Relaxed point defects in SrSiO3 (P-1)

Each is one defect in a periodic cell, named by the atoms that it adds and removes. Nearby atoms may have rearranged, and its site needn't be the most stable one. Unless it was free, the lattice is the bulk crystal's, which may come from another functional.

One interstitial Be atom (BeO54Si18Sr18), relaxed in r2SCAN with the lattice free:
91
Lattice="-8.6945 -6.7005 0.0052 -5.9699 3.3402 9.2523 -18.2466 10.1657 9.4035" pbc="T T T"
Sr -2.302 -1.46 0.178
O -0.858 0.459 1.225
O -5.601 1.582 2.437
O -9.36 -2.396 2.519
Si -7.003 0.828 2.674
Si -10.468 -3.543 2.758
Sr -14.09 -2.798 3.222
Sr -4.094 -0.32 3.24
Sr -11.062 -0.463 3.26
O -6.743 -0.511 3.523
O -8.075 1.818 3.486
O -11.615 -2.943 3.723
O -10.093 -0.391 5.604
O -15.112 -2.97 5.696
Sr -7.714 -0.551 5.741
O -17.154 -0.526 5.7
O -4.847 1.524 5.729
O -13.208 3.883 5.784
O -11.913 1.535 5.857
Sr -14.692 -0.476 6.132
Sr -9.006 3.751 6.11
Si -18.311 0.075 6.642
Si -11.218 0.212 6.592
Si -5.898 2.517 6.569
Si -12.955 2.562 6.651
O -12.298 -0.95 6.861
O -14.352 1.811 6.944
O -10.678 5.581 6.878
O -7.093 1.533 7.14
O -13.72 -3.727 7.916
O -10.603 0.857 8.005
O -15.744 7.721 8.038
O -17.742 0.644 8.09
O -19.16 2.84 8.113
O -12.212 2.89 8.098
O -15.448 4.228 8.513
O -8.493 4.204 8.513
O -22.258 4.506 8.59
O -20.015 6.122 8.675
O -14.998 -0.86 8.752
O -13.313 5.94 8.78
Si -11.52 1.75 9.114
Si -16.711 8.601 9.089
Sr -12.535 -1.647 9.248
Si -18.515 1.672 9.151
Sr -10.926 5.086 9.282
Sr -15.014 1.642 9.366
Sr -17.707 4.783 9.401
Si -16.153 -1.707 9.462
Sr -22.01 1.82 9.455
Si -14.427 5.023 9.464
Si -21.18 5.272 9.478
O -17.98 7.665 9.513
O -12.614 0.829 9.828
O -19.681 0.909 9.939
O -17.414 2.418 10.051
O -10.53 2.577 10.062
O -24.48 2.594 10.166
O -13.72 3.867 10.472
O -20.433 4.164 10.478
O -21.916 6.351 10.504
O -17.025 -0.781 10.562
O -15.367 5.886 10.574
O -22.385 0.947 11.745
O -25.62 4.934 11.747
O -18.29 4.88 11.773
O -20.547 8.095 11.91
Si -19.806 4.338 12.019
Si -14.772 6.493 12.015
Si -21.538 6.818 12.048
Si -27.019 4.219 12.088
Sr -24.094 3.01 12.595
Sr -25.198 7.176 12.555
O -20.621 5.606 12.733
Sr -18.331 7.199 12.679
O -19.738 2.994 12.894
O -28.05 5.272 12.881
O -15.897 7.061 13.012
O -22.753 7.308 12.98
O -18.076 9.62 12.981
O -26.096 7.207 15.014
O -21.483 9.555 15.027
O -25.094 4.68 15.184
Sr -21.758 7.002 15.302
Sr -28.865 7.218 15.518
Sr -18.929 9.663 15.452
Si -25.95 5.896 15.933
Si -22.45 10.389 15.969
O -27.422 5.315 16.276
O -23.748 9.561 16.524
Be -24.753 10.42 17.487
